Relaxed surfaces of P (C2/m)

Miller indices refer to the conventional cell with roughly a = 9.7 Å, b = 8.6 Å, c = 5.6 Å, beta = 90.2°. A slab's termination, or an adsorbate's site, needn't be the most stable one. Unless it was free, the lattice is the bulk crystal's, which may come from another functional.

A (001) slab (P24), relaxed in r2SCAN+D4:
24
Lattice="6.2171 0 0 -0.6713 6.1807 0 0 0 27.3255" pbc="T T F"
P 1.042 3.17 6.709
P 2.507 4.802 6.709
P 0.359 5.257 6.726
P 4.284 1.734 7.81
P 1.311 4.402 8.499
P 5.217 0.897 9.605
P 3.072 1.351 9.596
P 4.534 2.98 9.596
P 1.078 3.141 12.267
P 2.539 4.77 12.267
P 0.394 5.225 12.252
P 4.313 1.708 13.275
P 1.323 4.391 14.051
P 5.242 0.875 15.073
P 3.097 1.329 15.059
P 4.559 2.958 15.059
P 1.102 3.119 17.729
P 2.564 4.748 17.729
P 0.419 5.202 17.72
P 4.325 1.698 18.827
P 1.352 4.365 19.515
P 5.278 0.843 20.599
P 3.129 1.297 20.616
P 4.594 2.93 20.616

A (110) slab (P24), relaxed in r2SCAN+D4:
24
Lattice="5.4448 0 0 0.0259 6.217 0 0 0 30.3407" pbc="T T F"
P 4.045 0.249 6.806
P 4.049 2.429 7.065
P 0.408 1.265 7.517
P 4.092 1.115 8.813
P 1.408 4.494 9.057
P 5.055 4.272 10.294
P 1.384 3.049 10.701
P 1.41 5.197 11.134
P 4.057 1.028 12.991
P 4.085 3.174 13.443
P 0.416 1.946 13.829
P 4.07 1.714 15.074
P 1.426 5.174 15.267
P 5.081 4.942 16.512
P 1.412 3.715 16.898
P 1.439 5.86 17.35
P 4.087 1.691 19.207
P 4.112 3.839 19.64
P 0.441 2.616 20.047
P 4.089 2.394 21.284
P 1.404 5.773 21.528
P 5.089 5.623 22.824
P 1.447 4.459 23.275
P 1.426 0.422 23.535

A (241) slab (P56), relaxed in r2SCAN+D4:
56
Lattice="8.2472 0 0 1.9966 14.1906 0 0 0 26.383" pbc="T T F"
P 3.935 8.72 6.675
P 6.006 9.432 6.79
P 5.567 7.299 7.039
P 4.252 12.941 6.984
P 8.607 5.02 8.435
P 2.385 5.846 8.59
P 4.985 8.721 8.593
P 3.19 11.947 8.623
P 8.9 9.132 8.743
P 2.063 3.69 8.817
P 5.307 12.457 8.841
P 3.797 14.041 8.83
P 5.048 1.45 10.202
P 7.126 2.113 10.437
P 1.376 5.067 10.371
P 5.306 5.375 10.519
P 7.911 8.235 10.48
P 8.361 10.377 10.466
P 1.741 8.919 10.629
P 8.62 14.183 10.669
P 5.983 1.44 12.18
P 4.775 6.724 12.165
P 3.416 12.018 12.151
P 1.755 1.743 12.295
P 4.288 4.592 12.296
P 6.375 5.248 12.424
P 5.016 10.546 12.437
P 5.495 12.682 12.363
P 1.161 3.057 13.946
P 0.683 0.92 14.02
P 8.049 8.354 13.959
P 1.89 9.01 14.087
P 4.422 11.859 14.088
P 2.761 1.584 14.232
P 1.402 6.879 14.218
P 8.442 12.163 14.203
P 7.802 13.61 15.714
P 4.436 4.683 15.754
P 6.064 3.225 15.917
P 6.514 5.367 15.903
P 9.118 8.227 15.864
P 7.299 11.489 15.946
P 4.801 8.535 16.012
P 9.377 12.153 16.181
P 0.87 1.145 17.542
P 5.525 4.47 17.64
P 4.114 9.912 17.566
P 4.377 13.752 17.553
P 2.987 1.655 17.76
P 1.193 4.881 17.79
P 3.792 7.756 17.793
P 5.818 8.582 17.948
P 8.857 6.303 19.344
P 1.925 0.662 19.399
P 8.419 4.171 19.593
P 2.242 4.883 19.708

A (021) slab (P32), relaxed in r2SCAN+D4:
32
Lattice="8.2472 0 0 3.0886 7.6837 0 0 0 26.9659" pbc="T T F"
P 5.276 5.34 6.769
P 4.92 7.244 7.807
P 7.133 2.263 8.273
P 5.033 1.64 8.38
P 6.398 5.83 8.585
P 4.264 5.363 8.712
P 6.581 0.475 9.411
P 6.024 2.457 10.15
P 1.765 2.866 10.085
P 9.454 4.757 11.046
P 6.553 7.599 11.6
P 4.465 6.966 11.813
P 2.799 3.516 11.901
P 8.958 2.853 12.006
P 6.076 5.751 12.674
P 6.369 0.359 13.41
P 2.482 0.009 13.556
P 5.863 2.301 14.292
P 2.98 5.199 14.96
P 9.14 4.536 15.065
P 7.474 1.086 15.153
P 5.386 0.453 15.366
P 2.485 3.295 15.92
P 5.915 5.595 16.816
P 10.174 5.186 16.881
P 5.358 7.577 17.555
P 7.675 2.689 18.254
P 5.541 2.222 18.381
P 6.906 6.412 18.586
P 4.806 5.789 18.693
P 7.019 0.808 19.159
P 6.663 2.712 20.197

A (010) slab (P24), relaxed in r2SCAN+D4:
24
Lattice="5.4448 0 0 0.0517 9.2546 0 0 0 24.1328" pbc="T T F"
P 1.409 1.493 6.757
P 4.087 7.762 6.757
P 5.047 2.06 7.864
P 0.449 7.194 7.864
P 1.412 3.285 8.025
P 4.084 5.97 8.025
P 1.356 1.296 8.933
P 4.141 7.959 8.933
P 4.076 3.263 10.972
P 1.42 5.992 10.972
P 4.051 1.363 12.066
P 0.413 2.602 12.066
P 5.083 6.652 12.066
P 1.445 7.892 12.066
P 4.076 3.263 13.16
P 1.42 5.992 13.16
P 1.356 1.296 15.2
P 4.141 7.959 15.2
P 1.412 3.285 16.108
P 4.084 5.97 16.108
P 5.047 2.06 16.268
P 0.449 7.194 16.268
P 1.409 1.493 17.376
P 4.087 7.762 17.376

A (111) slab (P24), relaxed in r2SCAN+D4:
24
Lattice="6.2171 0 0 -0.6939 8.2522 0 0 0 24.1639" pbc="T T F"
P 3.623 6.187 6.72
P 0.358 8.126 6.98
P 4.57 4.374 7.51
P 2.399 4.65 7.695
P 2.568 0.902 8.185
P 0.44 1.309 8.524
P 3.768 5.876 8.882
P 0.596 7.628 9.099
P 3.639 2.642 10.97
P 0.401 4.385 11.035
P 4.56 0.805 11.728
P 2.408 1.141 11.99
P 1.84 5.577 12.174
P -0.311 5.913 12.436
P 3.848 2.333 13.129
P 0.61 4.076 13.194
P 2.959 7.342 15.065
P 0.481 0.842 15.282
P 3.808 5.41 15.64
P 1.681 5.816 15.979
P 1.849 2.068 16.469
P 5.896 2.344 16.654
P 3.196 6.845 17.184
P 0.626 0.531 17.444

A (221) slab (P40), relaxed in r2SCAN+D4:
40
Lattice="6.2171 0 0 -0.7165 12.5414 0 0 0 27.0961" pbc="T T F"
P 3.614 8.95 6.713
P 4.659 7.041 6.969
P 2.479 7.139 7.202
P 0.359 10.736 7.593
P 3.786 8.048 8.701
P 1.867 11.357 9.058
P 3.651 4.28 9.386
P 0.619 9.6 9.447
P -0.264 11.601 9.512
P 4.584 2.306 9.585
P 2.41 2.52 9.803
P 0.404 5.859 10.233
P 3.751 3.305 11.343
P 1.841 6.625 11.694
P -0.309 6.878 12.038
P 0.596 4.89 12.19
P 2.925 12.083 12.27
P 3.856 10.105 12.393
P 1.701 10.326 12.739
P 0.403 1.175 12.884
P 3.129 11.089 14.212
P 1.831 1.938 14.357
P 5.894 2.159 14.703
P 0.607 0.181 14.827
P 2.936 7.374 14.907
P 3.841 5.386 15.058
P 1.691 5.639 15.402
P -0.219 8.959 15.753
P 3.128 6.405 16.863
P 1.122 9.744 17.293
P 5.165 9.959 17.511
P 3.796 0.663 17.584
P 2.913 2.664 17.649
P -0.119 7.984 17.71
P 1.666 0.907 18.038
P 5.963 4.216 18.396
P 3.173 1.528 19.503
P 1.053 5.125 19.894
P 5.09 5.223 20.127
P -0.082 3.314 20.383

A (201) slab (P32), relaxed in r2SCAN+D4:
32
Lattice="8.3041 0 0 -4.152 7.1652 0 0 0 27.7569" pbc="T T F"
P 4.152 4.907 6.668
P 4.152 2.749 7.063
P 3.059 4.105 8.389
P 5.245 4.105 8.389
P 1.097 0.785 8.733
P 7.207 0.785 8.733
P 0 2.015 10.18
P 4.152 0.878 10.359
P 4.152 7.001 10.374
P 0 5.86 10.531
P -1.095 7.073 11.991
P 1.095 7.073 11.991
P 3.057 3.805 12.242
P 5.247 3.805 12.242
P 4.152 5.039 13.688
P 4.152 2.858 13.889
P 0 3.868 13.868
P 0 1.687 14.069
P -1.095 2.921 15.515
P 1.095 2.921 15.515
P -1.095 6.818 15.766
P 1.095 6.818 15.766
P 4.152 0.866 17.226
P 0 5.848 17.398
P 4.152 6.89 17.383
P 4.152 4.711 17.577
P -3.055 5.941 19.024
P 3.055 5.941 19.024
P -1.093 2.621 19.368
P 1.093 2.621 19.368
P 0 3.977 20.694
P 0 1.819 21.089

A (11-1) slab (P24), relaxed in r2SCAN+D4:
24
Lattice="6.2171 0 0 0.6486 8.2217 0 0 0 24.7425" pbc="T T F"
P 1.816 4.58 6.767
P 1.42 6.681 7.266
P 5.16 1.919 7.841
P 3.012 1.568 8.145
P 3.201 5.681 8.06
P 1.217 5.128 8.798
P 4.484 0.477 9.345
P 4.182 2.623 9.668
P 1.917 8.203 10.981
P 0.975 2.102 11.456
P 5.134 5.583 11.863
P 3.002 5.205 12.201
P 2.476 0.935 12.541
P 0.344 0.558 12.879
P 4.503 4.038 13.287
P 4.21 6.159 13.762
P 1.296 3.518 15.075
P 0.994 5.664 15.397
P 4.261 1.012 15.945
P 2.465 4.572 16.598
P 2.277 0.459 16.682
P 6.535 4.222 16.902
P 4.706 7.681 17.477
P 3.662 1.561 17.976

A (310) slab (P32), relaxed in r2SCAN+D4:
32
Lattice="5.4448 0 0 0.0259 13.2879 0 0 0 25.5143" pbc="T T F"
P 4.059 10.636 6.851
P 1.386 7.745 7.66
P 0.428 11.138 7.975
P 4.078 12.382 8.178
P 1.371 5.684 8.409
P 5.017 6.927 8.585
P 4.11 10.365 9.021
P 4.028 2.857 9.675
P 1.331 7.361 9.814
P 0.397 3.31 10.817
P 1.422 13.255 10.865
P 4.058 4.563 11.05
P 1.392 11.186 11.579
P 4.07 2.52 11.838
P 5.07 12.459 11.838
P 4.04 8.233 12.497
P 1.431 12.839 13.018
P 1.375 5.264 13.676
P 0.401 8.614 13.677
P 4.079 9.886 13.936
P 1.387 3.221 14.464
P 4.049 7.817 14.649
P 5.048 4.474 14.698
P 4.114 0.424 15.7
P 1.417 4.927 15.84
P 1.361 10.708 16.494
P 0.428 0.857 16.929
P 4.074 2.1 17.106
P 1.392 8.69 17.336
P 5.042 9.934 17.539
P 4.059 0.04 17.854
P 1.412 10.437 18.663

A (100) slab (P24), relaxed in r2SCAN+D4:
24
Lattice="5.4448 0 0 0 8.3041 0 0 0 24.8245" pbc="T T F"
P 1.379 3.056 6.702
P 1.379 5.248 6.702
P 4.036 0 6.898
P 5.012 4.152 7.275
P 0.401 0 8.133
P 1.313 4.152 8.595
P 4.064 1.095 8.795
P 4.064 7.209 8.795
P 4.011 4.152 11.433
P 1.385 1.095 11.491
P 1.385 7.21 11.491
P 5.048 0 12.151
P 0.371 4.152 12.674
P 4.034 3.057 13.333
P 4.034 5.247 13.333
P 1.408 0 13.391
P 1.355 3.057 16.03
P 1.355 5.247 16.03
P 4.106 0 16.229
P 5.018 4.152 16.691
P 0.407 0 17.55
P 1.383 4.152 17.926
P 4.04 1.096 18.122
P 4.04 7.208 18.122

A (22-1) slab (P40), relaxed in r2SCAN+D4:
40
Lattice="6.2171 0 0 0.626 12.5013 0 0 0 26.8781" pbc="T T F"
P 5.912 6.15 6.855
P 3.736 5.952 7.09
P 1.486 2.687 7.468
P 1.856 0.527 7.608
P 4.845 7.405 8.298
P 3.232 1.943 8.56
P 5.08 5.262 8.673
P 1.226 1.647 9.378
P 5.829 10.851 9.495
P 3.679 10.644 9.88
P 1.649 7.422 10.169
P 1.924 5.257 10.381
P 4.878 12.046 11.064
P 5.129 9.883 11.331
P 3.119 6.641 11.589
P 0.978 6.402 11.99
P 5.152 3.071 12.165
P 3.014 2.85 12.595
P 1.652 12.141 12.882
P 1.911 9.974 13.092
P 4.238 4.224 13.786
P 4.497 2.057 13.996
P 3.135 11.348 14.283
P 0.997 11.127 14.713
P 5.171 7.797 14.888
P 3.03 7.557 15.289
P 1.02 4.315 15.547
P 1.272 2.152 15.814
P 4.225 8.941 16.497
P 4.5 6.776 16.709
P 2.47 3.554 16.998
P 0.32 3.347 17.383
P 4.297 0.05 17.5
P 1.069 8.936 18.205
P 2.917 12.256 18.318
P 1.304 6.793 18.58
P 3.667 1.17 19.27
P 4.663 11.512 19.41
P 2.413 8.247 19.788
P 6.455 8.048 20.023
